Relaxed structures: Fm-3m ZrC(100) on P63/mmc Ru(0001)

3 cells of ZrC(100) on 5 of Ru(0001), with [001] along [1-100]; the film is strained by −0.6% and −4.4% in the plane and +1.1% along its normal. The learned potential PET-MAD placed the film on the substrate, for up to three pairs of terminations. DFT then relaxed up to 6 Å on each side of the interface, with the rest of the substrate held and the rest of the film rigid, and the same atoms of each slab alone.

The interface (15 C, 30 Ru and 15 Zr atoms), relaxed in r2SCAN+rVV10:
60
Lattice="0 4.6751 0 -6.7479 -2.3375 0 0 0 35.84" pbc="T T F"
Ru -6.747 -0.78 6.73
Ru -4.048 -0.78 6.73
Ru -5.397 1.557 6.73
Ru -2.698 1.557 6.73
Ru -1.349 3.895 6.73
Ru -5.398 -1.558 8.782
Ru -4.049 0.779 8.782
Ru -1.349 0.779 8.782
Ru -2.699 3.117 8.782
Ru 0 3.117 8.782
Ru -4.049 -0.78 10.934
Ru -5.399 1.557 10.934
Ru -2.7 1.557 10.934
Ru -0.001 1.557 10.934
Ru -1.35 3.895 10.934
Ru -5.381 -1.562 13.079
Ru -4.037 0.775 13.082
Ru -1.375 0.775 13.08
Ru -2.718 3.113 13.084
Ru -0.003 3.121 13.059
Ru 0 1.535 15.111
Ru -5.369 1.551 15.194
Ru -1.376 3.887 15.194
Ru -4.03 -0.757 15.255
Ru -2.717 1.581 15.256
Ru 0 3.039 17.143
Ru -5.451 -1.552 17.241
Ru -1.298 0.785 17.243
Ru -4.106 0.872 17.424
Ru -2.643 3.214 17.423
C -6.747 -0.912 18.835
C -4.459 1.309 19.632
Zr -6.746 1.447 19.609
C -2.286 3.646 19.632
Zr -4.481 -0.968 19.72
Zr -2.263 1.369 19.721
C -4.518 -0.971 22
C -6.746 1.375 21.962
Zr -4.511 1.368 22.012
C -2.226 1.366 22
Zr -2.233 3.706 22.013
Zr -6.746 -0.96 22.136
C -6.746 -0.968 24.394
Zr -4.497 -0.967 24.394
Zr -6.746 1.37 24.394
C -4.497 1.37 24.394
Zr -2.248 1.37 24.394
C -2.248 3.708 24.394
Zr -4.499 1.372 26.735
Zr 0 1.372 26.735
Zr -2.249 3.709 26.735
C -4.499 -0.969 26.78
C -2.25 1.368 26.78
C 0 3.706 26.78
C -6.746 -0.97 29.144
Zr -4.498 -0.968 29.061
C -4.497 1.368 29.144
Zr -2.249 1.369 29.061
C -2.247 3.706 29.144
Zr 0 3.707 29.061

The strained slab of Fm-3m ZrC(100) alone (15 C and 15 Zr atoms), relaxed in r2SCAN+rVV10:
30
Lattice="0 4.6751 0 -6.7479 -2.3375 0 0 0 23.04" pbc="T T F"
C -6.745 -0.966 6.773
Zr -4.497 -0.965 6.841
Zr -6.746 1.372 6.841
C -4.496 1.372 6.773
Zr -2.247 1.373 6.841
C -2.247 3.71 6.773
C -4.496 -0.965 9.119
C -6.746 1.373 9.119
C -2.247 1.373 9.119
Zr -6.746 -0.965 9.162
Zr -4.496 1.373 9.162
Zr -2.247 3.71 9.162
C -6.746 -0.965 11.52
Zr -4.496 -0.965 11.52
Zr -6.746 1.373 11.52
C -4.496 1.373 11.52
Zr -2.247 1.373 11.52
C -2.247 3.71 11.52
C -4.498 -0.966 13.906
Zr -4.498 1.375 13.861
C -2.249 1.371 13.906
Zr 0.001 1.375 13.861
Zr -2.249 3.712 13.861
C 0 3.709 13.906
Zr -4.498 -0.965 16.187
Zr -6.747 1.372 16.187
Zr -2.248 1.372 16.187
C -6.745 -0.967 16.27
C -4.496 1.371 16.27
C -2.247 3.708 16.27
